Relaxed structures from a DFT study of the reaction Y-O + HF → Y-F + H-O of one molecule with one Y-O bond in amorphous Y2Si2O7

They can include metastable forms, forms that only their symmetry keeps from distorting, and reference structures, such as a clean host or a free molecule. Many lattices were held, and may come from another functional. Learned potentials proposed many of the starting structures, and made any amorphous part.

A cell of the film with the gas or its products, at a minimum along the reaction's path (1 F, 1 H, 70 O, 20 Si and 20 Y atoms), relaxed in r2SCAN+rVV10:
112
Lattice="11.3825 -0.0127 -0.055 -0.011 11.2241 0.1663 -0.0553 0.1671 11.233" pbc="T T T"
O 8.561 1.161 -0.018
O 5.79 5.328 0.164
O 3.015 2.612 0.343
O 7.989 4.03 0.297
Si 7.405 5.567 0.276
O 1.512 6.497 0.305
Si 1.217 8.116 0.362
O 8.677 9.34 0.486
Y 10.001 3.037 0.582
O 10.985 8.333 0.6
Si 0.321 5.473 0.883
O 0.101 0.919 1.138
O 3.158 0.15 1.224
O 0.718 3.961 1.2
O 2.134 8.98 1.284
Y 4.456 9.565 1.534
O 5.418 2.632 1.646
O 7.812 6.095 1.779
O 4.293 7.213 1.762
O 6.11 11.113 1.786
O 11.11 6.242 2.124
Y 8.385 11.073 2.073
Y 9.318 7.601 2.302
Si 5.82 1.26 2.426
Y 2.32 3.082 2.47
Y 7.131 4.018 2.578
Y 1.401 10.571 2.724
O 9.541 3.278 2.753
O 2.77 5.281 2.841
O 10.384 9.718 2.851
O 7.31 1.691 2.981
Si 4.118 6.198 2.988
O 7.829 9.178 3.212
O 5.366 5.247 3.381
O 3.439 9.672 3.51
O 2.325 1.066 3.7
O 5.004 0.918 3.788
O 0.699 3.519 3.901
O 1.394 8.101 3.889
O 9.275 0.422 3.979
Si 10.486 3.564 4.065
Y 0.971 5.936 4.068
Si 10.246 10.381 4.343
O 3.72 3.062 4.412
O 3.833 7.104 4.419
Si 2.854 8.497 4.424
Si 3.655 1.444 4.549
O 10.302 5.159 4.463
O 8.563 7.143 4.554
Si 8.036 8.648 4.724
O 7.313 3.906 4.753
O 0.369 10.647 4.864
Y 7.904 1.793 5.161
O 9.918 2.799 5.41
Y 5.148 4.323 5.442
O 9.36 9.467 5.449
O 6.683 8.932 5.581
Y 8.707 5.279 5.871
O 2.954 8.961 5.973
O 3.611 0.924 6.076
O 1.312 6.155 6.183
O 6.736 0.276 6.379
O 6.202 6.074 6.41
Y 1.74 10.897 6.578
O 6.034 2.751 6.849
Y 4.253 7.401 6.855
Si 6.69 9.943 6.872
O 3.814 5.174 7.064
O -0.007 0.701 7.246
O 8.452 3.481 7.477
O 10.56 4.99 7.49
Si 0.714 5.538 7.501
O 0.669 9.219 7.65
O 5.289 9.54 7.666
Y 10.518 2.55 7.769
O 8.229 6.448 7.779
O 7.877 9.441 7.823
Y 9.997 10.279 7.85
H 4.364 9.894 7.859
Si 6.982 3.297 8.037
Si 6.657 6.146 7.975
Y 4.878 1.017 8.059
O 1.567 4.272 8.107
Si 3.213 4.346 8.33
F 3.22 10.683 8.324
O 8.963 0.97 8.508
O 3.874 2.894 8.485
O 0.575 6.774 8.628
O 2.983 7.725 8.561
Si 1.448 8.2 8.623
O 6.43 4.683 8.697
O 5.713 7.18 8.756
Y 9.782 6.454 9.243
O 6.806 2.307 9.331
O 9.733 8.68 9.475
Si 7.873 1.03 9.739
O 3.578 5.038 9.753
O 6.831 11.045 9.785
Y 6.97 8.893 9.872
O 10.946 2.28 9.985
O 1.303 8.831 10.098
O 1.715 0.761 10.259
O 4.413 1.11 10.265
O 10.702 10.823 10.384
O 7.923 6.806 10.454
Y 4.917 3.41 10.678
Y 4.148 6.949 10.678
Si 0.188 0.968 10.751
O 5.138 8.838 10.925
Si 9.999 9.445 10.872
O 10.449 5.384 10.977
Si 3.045 1.212 11.114

A cell of the film after the reaction (1 F, 1 H, 70 O, 20 Si and 20 Y atoms), relaxed in r2SCAN+rVV10:
112
Lattice="11.3825 -0.0127 -0.055 -0.011 11.2241 0.1663 -0.0553 0.1671 11.233" pbc="T T T"
O 8.514 1.132 -0.014
O 5.781 5.328 0.154
O 7.982 4.024 0.306
Si 7.397 5.559 0.264
O 1.533 6.499 0.293
O 3.014 2.647 0.376
Si 1.21 8.117 0.357
O 8.67 9.329 0.438
Y 9.994 3.042 0.632
O 10.965 8.294 0.553
Si 0.346 5.476 0.901
O 11.371 0.907 1.115
O 0.724 3.958 1.213
O 3.107 0.173 1.279
O 2.111 8.97 1.307
Y 4.446 9.598 1.494
O 5.41 2.645 1.664
O 7.807 6.098 1.76
O 4.326 7.234 1.78
O 6.106 11.115 1.781
Y 8.404 11.053 2.03
O 11.182 6.263 2.154
Y 9.35 7.574 2.265
Si 5.845 1.268 2.421
Y 2.357 3.111 2.506
Y 7.12 4.049 2.587
O 9.568 3.348 2.817
O 10.441 9.628 2.841
Y 1.409 10.559 2.762
O 7.357 1.704 2.91
O 2.792 5.316 2.852
Si 4.149 6.218 3.008
O 7.86 9.152 3.153
O 5.374 5.246 3.409
O 3.517 9.702 3.5
O 2.333 1.067 3.724
O 5.047 0.94 3.8
O 9.366 0.407 3.865
O 0.761 3.588 3.92
O 1.462 8.18 3.972
Si 10.556 3.642 4.097
Y 1.036 6.01 4.111
Si 10.271 10.334 4.308
O 3.727 3.049 4.435
O 3.858 7.125 4.44
Si 2.947 8.555 4.446
O 10.385 5.225 4.527
O 8.574 7.101 4.492
Si 3.677 1.425 4.562
Si 8.051 8.603 4.657
O 7.336 3.915 4.754
O 0.37 10.633 4.876
Y 8.066 1.813 5.039
O 10.005 2.857 5.434
O 9.362 9.433 5.401
Y 5.188 4.244 5.473
O 6.707 8.859 5.523
Y 8.725 5.277 5.874
O 3.105 9.046 5.994
O 7.249 0.182 6.148
O 3.636 0.871 6.074
O 1.391 6.193 6.25
O 6.169 6.067 6.386
Y 1.702 10.942 6.619
H 4.496 9.901 6.691
Si 6.801 9.949 6.741
O 6.017 2.627 6.87
Y 4.178 7.286 6.88
O 3.812 5.082 7.069
O 11.304 0.699 7.18
O 5.246 9.919 7.347
O 8.428 3.476 7.479
O 10.57 5.009 7.498
Si 0.729 5.551 7.534
O 0.646 9.215 7.631
Y 10.48 2.557 7.805
O 8.221 6.43 7.764
O 7.797 9.36 7.845
Y 9.92 10.292 7.792
Si 6.644 6.148 7.943
Si 6.95 3.255 8.026
O 1.554 4.265 8.14
Y 4.767 0.868 8.196
Si 3.202 4.293 8.358
F 2.965 10.855 8.428
O 8.938 0.953 8.543
O 3.842 2.841 8.557
O 6.39 4.674 8.643
O 2.959 7.725 8.577
Si 1.428 8.224 8.63
O 0.565 6.786 8.66
O 5.702 7.228 8.69
Y 9.774 6.443 9.245
O 6.794 2.33 9.374
O 9.727 8.682 9.428
Si 7.826 1.025 9.742
O 3.585 5.038 9.749
O 6.756 11.056 9.727
Y 6.976 8.886 9.889
O 10.896 2.295 10.018
O 1.301 8.862 10.105
O 1.667 0.809 10.336
O 4.387 1.076 10.367
O 7.903 6.791 10.429
O 10.695 10.821 10.386
Y 4.921 3.403 10.689
Y 4.123 6.945 10.693
Si 0.129 0.977 10.787
Si 9.998 9.434 10.831
O 5.12 8.833 10.9
O 10.442 5.414 11.021
Si 3.001 1.242 11.176

A cell of the film after the reaction (1 F, 1 H, 70 O, 20 Si and 20 Y atoms), relaxed in r2SCAN+rVV10:
112
Lattice="11.3825 -0.0127 -0.055 -0.011 11.2241 0.1663 -0.0553 0.1671 11.233" pbc="T T T"
O 8.575 1.185 -0.009
O 5.792 5.347 0.116
O 3.118 2.526 0.276
O 7.973 4.032 0.258
Si 7.409 5.577 0.257
O 1.516 6.468 0.272
Si 1.231 8.088 0.343
Y 9.986 3.026 0.542
O 8.694 9.322 0.476
O 11.008 8.323 0.611
Si 0.32 5.446 0.836
O 0.123 0.891 1.12
O 0.734 3.928 1.109
O 3.246 0.042 1.174
O 2.17 8.927 1.266
O 5.475 2.612 1.546
Y 4.504 9.46 1.633
O 4.303 7.175 1.742
O 6.129 11.102 1.667
O 7.804 6.081 1.769
O 11.101 6.19 2.083
Y 8.408 11.048 2.053
Si 5.838 1.235 2.336
Y 9.33 7.574 2.299
Y 2.314 3.095 2.392
Y 7.124 4.004 2.558
O 9.525 3.251 2.711
Y 1.39 10.535 2.675
O 2.757 5.27 2.806
O 10.368 9.693 2.829
O 7.299 1.655 2.957
Si 4.104 6.178 2.977
O 7.804 9.167 3.206
O 5.353 5.23 3.358
O 2.308 1.097 3.516
O 3.377 9.649 3.539
O 4.962 0.844 3.642
O 0.688 3.508 3.825
O 9.297 0.421 3.935
O 1.341 8.054 3.857
Si 10.479 3.543 4.017
Y 0.951 5.893 4.046
O 3.752 3.028 4.321
Si 10.255 10.376 4.316
Si 3.632 1.412 4.396
O 10.275 5.134 4.413
O 3.809 7.091 4.397
Si 2.787 8.448 4.424
O 8.593 7.138 4.536
O 7.298 3.904 4.726
Si 8.049 8.636 4.716
O 0.389 10.643 4.797
Y 7.925 1.789 5.124
O 9.936 2.785 5.371
Y 5.106 4.343 5.431
O 9.372 9.47 5.428
O 6.716 8.882 5.607
Y 8.699 5.247 5.844
O 3.558 0.854 5.904
O 2.862 8.912 5.969
O 1.254 6.057 6.15
O 6.839 0.252 6.316
O 6.198 6.085 6.382
Y 1.706 10.845 6.57
O 5.969 2.692 6.784
Y 4.36 7.622 6.898
Si 6.71 9.925 6.888
O 11.321 0.656 7.134
O 3.838 5.169 7.08
O 8.395 3.384 7.386
O 10.556 4.916 7.514
Si 0.717 5.462 7.499
O 0.639 9.162 7.635
O 5.299 9.695 7.636
Y 10.479 2.505 7.747
Y 4.793 0.819 7.765
O 8.222 6.373 7.773
O 7.912 9.443 7.85
Y 9.995 10.241 7.846
Si 6.641 6.104 7.946
Si 6.926 3.222 7.972
O 1.594 4.213 8.101
Si 3.246 4.297 8.319
F 2.96 10.954 8.344
O 8.944 0.913 8.537
O 3.911 2.832 8.518
O 6.398 4.626 8.638
O 0.592 6.718 8.609
O 2.989 7.709 8.557
Si 1.445 8.157 8.602
O 5.74 7.165 8.756
Y 9.785 6.436 9.217
O 6.807 2.282 9.312
O 9.764 8.645 9.476
O 3.592 5.009 9.749
Si 7.87 1.026 9.761
Y 6.954 8.884 9.85
O 6.793 11.054 9.939
O 10.957 2.247 9.959
O 1.293 8.798 10.077
O 4.477 0.941 10.214
O 1.734 0.729 10.267
O 7.935 6.82 10.448
O 10.718 10.796 10.377
H 5.232 0.346 10.47
Y 4.999 3.461 10.601
Y 4.129 6.959 10.635
Si 0.197 0.943 10.735
O 10.438 5.361 10.942
O 5.128 8.852 10.942
Si 10.017 9.416 10.868
Si 3.06 1.129 11.112

A cell of the film with the gas or its products, at a minimum along the reaction's path (1 F, 1 H, 70 O, 20 Si and 20 Y atoms), relaxed in r2SCAN+rVV10:
112
Lattice="11.1059 0.0941 0.065 0.0935 11.8725 0.4058 0.0668 0.4114 10.7812" pbc="T T T"
H 2.659 2.077 0.422
Si 3.235 4.212 0.449
O 9.612 2.572 0.58
O 2.193 2.931 0.593
O 4.813 3.891 0.588
O 8.73 9.071 0.596
F 2.808 0.638 0.657
O 8.631 6.367 0.763
O 11.157 7.325 0.858
O 4.476 10.116 0.979
Si 8.174 2.979 1.09
Si 10.223 5.999 1.102
O 6.989 1.883 1.163
Si 5.41 11.402 1.349
O 2.67 5.262 1.579
Y 6.425 5.375 1.587
Si 3.119 6.855 1.726
O 6.945 11.08 1.657
O 0.623 0.362 1.891
Si 1.103 10.678 1.945
O 4.738 6.966 2.015
O 10.983 9.739 2.223
O 4.818 0.266 2.345
O 8.024 3.856 2.452
Y 8.77 10.393 2.456
O 10.272 5.641 2.643
O 9.074 0.631 2.747
O 2.313 7.726 2.823
Y 2.761 0.75 2.855
O 2.34 10.427 2.934
Y 6.831 0.961 3.173
Y 0.114 7.471 3.261
O 5.237 4.713 3.405
O 9.11 8.453 3.363
O 3.164 2.844 3.468
O 7.361 6.424 3.486
O 10.851 2.617 3.734
Si 9.827 1.372 3.982
Si 4.531 3.482 4.132
O 1.267 5.628 4.135
Y 9.215 4.413 4.237
Si 8.337 7.428 4.297
Y 5.336 6.762 4.444
O 7.326 10.728 4.355
O 5.477 2.178 4.472
Y 2.969 9.179 4.551
O 5.144 9.107 4.661
O 8.547 2.046 4.796
Y 1.447 3.557 4.808
O 9.496 6.656 5.12
O 3.345 7.007 5.25
Si 6.555 9.672 5.282
O 2.842 11.677 5.282
O 10.596 12.098 5.337
Si 1.821 6.454 5.413
O 7.395 8.232 5.375
O 0.897 7.82 5.455
O 4.006 3.924 5.62
O 7.619 4.416 5.797
O 10.67 4.062 6
Y 4.373 1.771 6.421
O 1.998 2.174 6.465
O 5.625 6.101 6.525
O 1.851 5.317 6.565
O 2.556 9.632 6.756
O 6.403 10.2 6.791
Si 2.404 11.307 6.791
Si 10.478 11.48 6.83
O 9.896 10.003 6.874
Y 8.047 2.504 6.952
Si 6.954 5.302 6.984
Y 9.905 7.86 7.135
O 6.223 0.834 7.186
O 0.895 11.46 7.35
O 9.513 0.671 7.387
Y 3.816 5.262 7.533
Si 10.836 4.43 7.555
O 8.005 6.34 7.625
O 3.491 11.947 7.772
O 6.441 4.107 8.033
Si 2.053 2.515 8.056
O 10.795 5.996 8.055
O 2.989 7.317 8.123
Si 6.454 11.134 8.132
O 9.473 3.772 8.197
Si 2.327 8.78 8.162
O 3.652 2.948 8.259
O 0.955 3.683 8.376
O 0.749 8.512 8.604
O 7.904 10.988 8.911
O 1.667 1.373 9.11
O 7.907 1.724 9.111
O 5.387 10.558 9.161
O 2.961 9.693 9.292
Si 8.847 12.249 9.301
Y 8.893 5.489 9.413
O 9.23 7.979 9.357
O 3.079 5.222 9.733
Y 1.341 6.533 9.713
Y 6.047 2.814 9.966
Y 3.382 11.703 10.001
O 5.147 0.931 10.424
Y 4.778 8.859 10.446
O 9.998 11.916 10.388
O 6.7 7.763 10.55
Y 10.885 9.722 10.51
O 10.771 5.424 10.717
Si 8.258 8.167 10.652
Y 0.203 1.695 10.751
O 7.524 4.431 10.754
O 2.912 7.773 10.995
O 1.41 10.994 11.118

A cell of the film after the reaction (1 F, 1 H, 70 O, 20 Si and 20 Y atoms), relaxed in r2SCAN+rVV10:
112
Lattice="11.1059 0.0941 0.065 0.0935 11.8725 0.4058 0.0668 0.4114 10.7812" pbc="T T T"
O 1.31 10.693 0.389
O 9.646 2.57 0.528
Si 3.147 4.155 0.52
F 2.771 0.839 0.582
O 8.815 9.081 0.572
O 4.691 3.715 0.658
O 1.826 3.101 0.795
O 8.637 6.385 0.761
O 0.072 7.255 0.777
O 4.489 10.088 0.932
Si 8.204 2.958 1.049
O 7.02 1.857 1.127
Si 10.23 6.036 1.1
H 1.186 3.624 1.312
Si 5.45 11.351 1.304
O 2.7 5.277 1.64
Y 6.437 5.351 1.615
O 6.983 11.026 1.609
Si 3.155 6.869 1.74
O 0.647 0.374 1.991
O 4.771 6.957 2.043
Si 1.127 10.703 2.01
O 4.863 0.239 2.287
O 11.04 9.736 2.299
O 8.05 3.832 2.42
Y 8.811 10.397 2.437
O 10.307 5.646 2.635
O 9.084 0.654 2.717
Y 2.828 0.804 2.764
O 2.336 7.755 2.816
O 2.437 10.461 2.894
Y 6.843 0.965 3.142
Y 0.143 7.481 3.274
O 9.114 8.434 3.32
O 3.151 2.894 3.442
O 5.265 4.717 3.427
O 7.402 6.371 3.487
O 10.847 2.654 3.708
Si 9.835 1.392 3.956
Si 4.526 3.491 4.128
Y 9.193 4.42 4.231
O 1.307 5.646 4.154
Si 8.356 7.418 4.274
O 7.362 10.733 4.319
O 5.446 2.159 4.431
Y 5.362 6.796 4.446
Y 2.991 9.221 4.543
O 5.158 9.145 4.632
O 8.552 2.063 4.776
Y 1.445 3.57 4.811
O 9.512 6.672 5.12
O 3.375 7.055 5.24
Si 6.579 9.685 5.244
O 7.375 8.218 5.318
O 2.854 11.698 5.27
O 10.582 12.117 5.322
Si 1.861 6.487 5.422
O 0.922 7.844 5.452
O 3.998 3.911 5.623
O 7.607 4.402 5.806
O 10.673 4.097 5.983
Y 4.349 1.747 6.392
O 1.97 2.168 6.431
O 5.614 6.096 6.52
O 1.893 5.384 6.605
O 2.599 9.641 6.768
O 9.872 9.997 6.831
O 6.458 10.202 6.757
Si 2.397 11.317 6.776
Si 10.456 11.476 6.803
Y 8.02 2.481 6.943
Si 6.936 5.289 6.99
Y 9.924 7.861 7.135
O 6.208 0.825 7.156
O 0.877 11.431 7.315
O 9.487 0.65 7.373
Si 10.806 4.424 7.548
Y 3.843 5.229 7.564
O 7.987 6.323 7.637
O 3.456 11.964 7.782
Si 2.021 2.499 8.023
O 6.377 4.103 8.03
O 10.782 5.984 8.062
Si 6.444 11.126 8.104
O 3.622 2.917 8.239
O 9.44 3.772 8.173
O 3.088 7.364 8.202
Si 2.34 8.795 8.17
O 0.942 3.683 8.343
O 0.752 8.469 8.547
O 7.865 10.991 8.932
O 1.603 1.349 9.049
O 7.891 1.72 9.098
O 5.326 10.524 9.065
O 9.235 7.967 9.337
Si 8.836 12.243 9.305
Y 8.895 5.491 9.42
O 2.827 9.745 9.351
Y 1.349 6.522 9.691
O 3.028 5.126 9.782
Y 6.01 2.794 9.974
Y 3.361 11.758 10.023
O 5.184 0.874 10.379
Y 4.759 8.852 10.362
O 9.998 11.902 10.375
Y 10.959 9.751 10.488
O 6.716 7.826 10.55
Si 8.282 8.194 10.639
O 7.497 4.43 10.749
O 10.785 5.441 10.733
Y 0.303 1.662 10.789
O 2.943 7.739 10.995

A cell of the film with the gas or its products, at a minimum along the reaction's path (1 F, 1 H, 70 O, 20 Si and 20 Y atoms), relaxed in r2SCAN+rVV10:
112
Lattice="11.3825 -0.0127 -0.055 -0.011 11.2241 0.1663 -0.0553 0.1671 11.233" pbc="T T T"
O 5.792 5.276 0.131
O 2.983 2.503 0.24
Si 7.409 5.522 0.229
O 7.976 3.979 0.293
O 1.429 6.421 0.299
Y 9.956 2.918 0.41
Si 1.173 8.042 0.351
O 8.651 9.345 0.401
O 10.939 8.296 0.587
Si 0.246 5.388 0.872
O 0.597 0.803 0.966
O 3.199 0.045 1.109
O 0.637 3.867 1.187
O 2.118 8.891 1.259
Y 4.481 9.514 1.54
O 5.247 2.654 1.707
O 7.775 6.08 1.732
O 4.251 7.163 1.713
O 6.025 11.161 1.844
F 9.859 1.348 1.968
Y 8.287 11.052 2.001
O 11.022 6.154 2.114
Y 9.264 7.6 2.241
Y 2.289 2.982 2.392
Si 5.771 1.316 2.476
Y 6.976 4.1 2.576
Y 1.388 10.543 2.633
O 2.716 5.208 2.743
H 9.383 2.475 2.772
O 10.261 9.762 2.767
O 7.283 1.804 2.921
O 9.459 3.464 2.907
Si 4.025 6.166 2.938
O 7.743 9.118 3.149
O 5.273 5.255 3.392
O 3.421 9.629 3.478
O 2.355 0.982 3.742
O 1.301 8.136 3.839
O 5.055 1 3.916
O 0.696 3.494 3.883
Y 0.989 5.953 4.021
O 9.022 0.302 4.133
Si 10.539 3.629 4.204
Si 10.108 10.351 4.286
O 3.689 7.054 4.364
Si 2.777 8.477 4.378
O 3.621 3.057 4.507
O 8.431 7.067 4.46
Si 3.64 1.443 4.633
O 10.366 5.194 4.597
O 7.239 3.971 4.737
Si 7.956 8.589 4.665
O 0.239 10.69 4.748
Y 7.789 1.821 5.174
O 9.916 2.745 5.409
O 9.36 9.294 5.362
Y 5.053 4.394 5.471
O 6.633 8.933 5.549
Y 8.628 5.317 5.847
O 2.851 8.964 5.92
O 1.289 6.098 6.126
O 3.543 0.849 6.153
O 6.791 0.28 6.398
O 6.19 6.139 6.383
Y 1.614 10.889 6.364
O 5.996 2.735 6.759
Y 4.329 7.653 6.89
Si 6.65 9.933 6.871
O 3.83 5.29 7.115
O -0.027 0.677 7.172
O 8.405 3.462 7.404
O 10.565 4.942 7.506
Si 0.72 5.496 7.46
O 0.701 9.261 7.636
O 5.226 9.719 7.623
Y 10.492 2.518 7.714
O 8.218 6.422 7.769
O 7.887 9.391 7.756
Y 9.962 10.246 7.771
Si 6.635 6.154 7.948
Y 4.988 0.886 7.99
Si 6.927 3.296 7.956
O 1.597 4.25 8.068
Si 3.242 4.357 8.314
O 8.96 0.942 8.417
O 3.946 2.913 8.441
O 6.391 4.677 8.632
O 0.587 6.766 8.555
O 2.993 7.798 8.571
Si 1.438 8.196 8.597
O 5.724 7.202 8.753
O 6.771 2.279 9.224
Y 9.798 6.434 9.207
O 9.74 8.667 9.426
Si 7.839 1.002 9.612
O 6.792 11.028 9.645
O 3.553 5.016 9.772
Y 6.977 8.882 9.814
O 11.019 2.194 9.922
O 1.844 0.647 9.969
O 1.232 8.769 10.088
O 4.45 1.036 10.164
O 7.932 6.763 10.415
O 10.736 10.797 10.356
Si 0.359 0.88 10.607
Y 4.876 3.36 10.622
Y 4.171 6.935 10.648
Si 10.001 9.434 10.827
O 10.412 5.308 10.924
O 5.192 8.807 10.945
Si 3.07 1.108 11
O 8.438 1.302 11.073

A cell of the film after the reaction (1 F, 1 H, 70 O, 20 Si and 20 Y atoms), relaxed in r2SCAN+rVV10:
112
Lattice="11.3825 -0.0127 -0.055 -0.011 11.2241 0.1663 -0.0553 0.1671 11.233" pbc="T T T"
O 5.79 5.262 0.138
O 2.971 2.518 0.216
Si 7.413 5.497 0.212
O 7.964 3.951 0.279
O 1.414 6.436 0.359
Si 1.174 8.056 0.364
O 8.657 9.344 0.41
Y 9.958 2.85 0.509
O 10.943 8.308 0.601
Si 0.236 5.376 0.869
O 0.479 0.78 0.951
O 3.161 0.089 1.133
O 0.667 3.869 1.175
O 2.109 8.929 1.258
Y 4.459 9.539 1.52
O 5.217 2.637 1.707
O 7.792 6.067 1.709
O 4.236 7.173 1.706
O 6.034 11.153 1.842
O 10.941 6.09 2.133
Y 8.33 11.117 2.055
F 9.82 1.484 2.155
Y 9.218 7.662 2.19
Y 2.318 2.993 2.387
Si 5.756 1.302 2.474
H 9.79 4.802 2.527
Y 6.961 4.087 2.555
Y 1.353 10.564 2.641
O 9.518 3.87 2.753
O 2.717 5.212 2.756
O 10.266 9.782 2.771
O 7.263 1.807 2.923
Si 4.025 6.176 2.935
O 7.753 9.114 3.154
O 5.273 5.26 3.379
O 3.412 9.637 3.467
O 2.335 0.975 3.767
O 0.684 3.469 3.832
O 1.302 8.124 3.828
O 5.04 0.979 3.912
Y 1.003 5.952 4.05
Si 10.529 3.621 4.144
O 8.962 0.209 4.196
Si 10.098 10.309 4.315
O 8.41 7.022 4.416
O 3.694 7.063 4.361
Si 2.777 8.484 4.369
O 3.623 3.047 4.501
Si 3.633 1.432 4.638
O 7.23 3.959 4.714
O 10.441 5.165 4.691
Si 7.965 8.55 4.662
O 0.226 10.668 4.772
Y 7.759 1.792 5.148
O 9.842 2.708 5.273
O 9.391 9.2 5.36
Y 5.063 4.385 5.458
O 6.652 8.909 5.556
Y 8.626 5.296 5.825
O 2.849 8.966 5.913
O 1.326 6.104 6.149
O 3.547 0.845 6.161
O 6.767 0.266 6.409
O 6.189 6.129 6.373
Y 1.616 10.889 6.37
O 5.996 2.725 6.762
Y 4.324 7.637 6.881
Si 6.657 9.916 6.872
O 3.843 5.264 7.109
O -0.03 0.682 7.172
O 8.411 3.44 7.378
O 10.579 4.916 7.511
Si 0.731 5.483 7.466
O 0.709 9.257 7.648
O 5.238 9.689 7.633
Y 10.481 2.513 7.719
O 8.225 6.407 7.744
O 7.902 9.396 7.761
Y 9.976 10.242 7.801
Si 6.642 6.143 7.936
Y 4.997 0.869 7.993
Si 6.939 3.28 7.952
O 1.609 4.235 8.068
Si 3.252 4.34 8.311
O 8.96 0.936 8.429
O 3.951 2.893 8.451
O 6.409 4.665 8.625
O 0.586 6.751 8.563
O 2.994 7.78 8.567
Si 1.441 8.18 8.599
O 5.729 7.187 8.745
O 6.787 2.273 9.233
Y 9.793 6.399 9.201
O 9.737 8.631 9.435
Si 7.85 0.994 9.633
O 6.798 11.025 9.664
O 3.563 5.009 9.765
Y 6.97 8.877 9.808
O 10.995 2.193 9.91
O 1.821 0.643 9.984
O 1.243 8.749 10.094
O 4.435 1.011 10.172
O 10.727 10.773 10.295
O 7.919 6.743 10.393
Si 0.322 0.873 10.584
Y 4.88 3.351 10.617
Y 4.183 6.927 10.642
Si 9.996 9.421 10.821
O 10.399 5.299 10.935
O 5.183 8.808 10.937
Si 3.052 1.119 10.998
O 8.463 1.275 11.099

A cell of the film after the reaction (1 F, 1 H, 70 O, 20 Si and 20 Y atoms), relaxed in r2SCAN+rVV10:
112
Lattice="11.1059 0.0941 0.065 0.0935 11.8725 0.4058 0.0668 0.4114 10.7812" pbc="T T T"
O 9.428 2.707 0.349
O 8.805 6.089 0.391
O 0.082 7.144 0.69
O 8.64 8.768 0.718
Si 3.33 4.066 0.826
Si 8.016 2.991 1.041
O 4.902 3.758 1.016
O 6.964 1.784 1.119
O 2.34 2.792 1.128
Si 10.315 5.884 1.051
O 4.24 10.138 1.132
O 0.729 0.513 1.244
Y 6.38 5.411 1.599
Si 1.045 10.764 1.621
Si 5.101 11.443 1.577
O 2.762 5.283 1.8
Si 3.161 6.885 1.807
O 10.89 9.864 1.944
O 6.654 11.079 1.862
Y 8.733 10.546 2.018
O 4.758 7.065 2.133
O 7.973 3.861 2.425
O 4.552 0.329 2.568
O 10.134 5.741 2.623
O 9.052 0.64 2.741
Y 2.439 1.002 2.716
O 2.233 7.843 2.734
O 2.076 10.648 2.868
Y 6.746 0.976 3.168
Y 11.11 7.731 3.178
O 7.403 6.582 3.441
O 9.07 8.788 3.428
O 0.105 2.163 3.608
O 5.278 4.821 3.553
O 3.365 2.698 3.86
Si 9.872 1.332 3.97
O 1.199 5.651 4.003
Y 9.009 4.63 4.338
Si 8.284 7.684 4.268
Si 4.692 3.59 4.359
Y 2.855 9.296 4.402
Y 5.369 6.875 4.555
O 5.004 9.203 4.565
O 8.724 2.257 4.728
O 5.763 2.363 4.72
Y 1.411 3.6 4.745
O 7.029 11.051 4.77
O 9.387 6.841 5.122
O 3.292 7.066 5.12
Si 1.765 6.554 5.215
O 0.858 7.921 5.231
O 7.238 8.379 5.324
O 2.643 11.754 5.309
Si 6.306 9.772 5.378
O 10.405 11.998 5.372
O 4.058 4.021 5.792
O 7.391 4.517 5.805
Y 4.047 1.541 6.099
O 10.74 4.2 6.091
O 1.686 5.472 6.447
O 1.928 2.336 6.578
Y 7.444 2.285 6.575
O 5.65 6.322 6.681
O 2.448 9.567 6.716
Si 2.209 11.22 6.785
O 5.917 0.648 6.927
O 5.896 9.937 6.943
Si 10.313 11.433 6.881
O 9.84 9.923 6.964
Si 6.889 5.356 7.131
Y 9.879 7.789 7.227
O 9.344 0.663 7.395
Si 0.439 4.611 7.379
O 0.738 11.448 7.398
Y 3.953 5.17 7.693
F 8.591 3.5 7.841
O 8.112 6.146 7.841
O 3.276 11.879 7.778
Si 2.306 2.597 8.149
H 10.28 2.775 8.094
O 6.098 4.252 8.091
O 2.987 7.173 8.127
Si 2.407 8.686 8.147
Si 6.202 11.063 8.09
O 3.941 2.636 8.23
O 10.907 5.985 8.249
O 1.817 4.178 8.343
O 10.804 3.434 8.578
O 7.733 10.873 8.614
O 0.85 8.47 8.656
O 7.479 1.531 8.992
O 3.231 9.557 9.181
Si 8.564 12.139 9.222
O 1.744 1.624 9.291
O 9.183 8.215 9.259
Y 9.138 4.882 9.392
O 5.364 10.814 9.424
Y 1.594 6.478 9.846
Y 5.819 2.78 9.971
Y 3.299 11.688 9.961
O 3.318 5.047 10.073
Y 10.74 9.658 10.353
O 9.52 11.631 10.424
O 6.678 7.613 10.61
Si 8.253 7.969 10.556
Y 4.855 8.931 10.592
O 7.35 4.401 10.693
O 4.661 1.065 10.774
Y 0.515 2.708 10.79
O 11.126 5.167 10.925
O 1.496 10.757 10.887
O 3.048 7.716 11.031
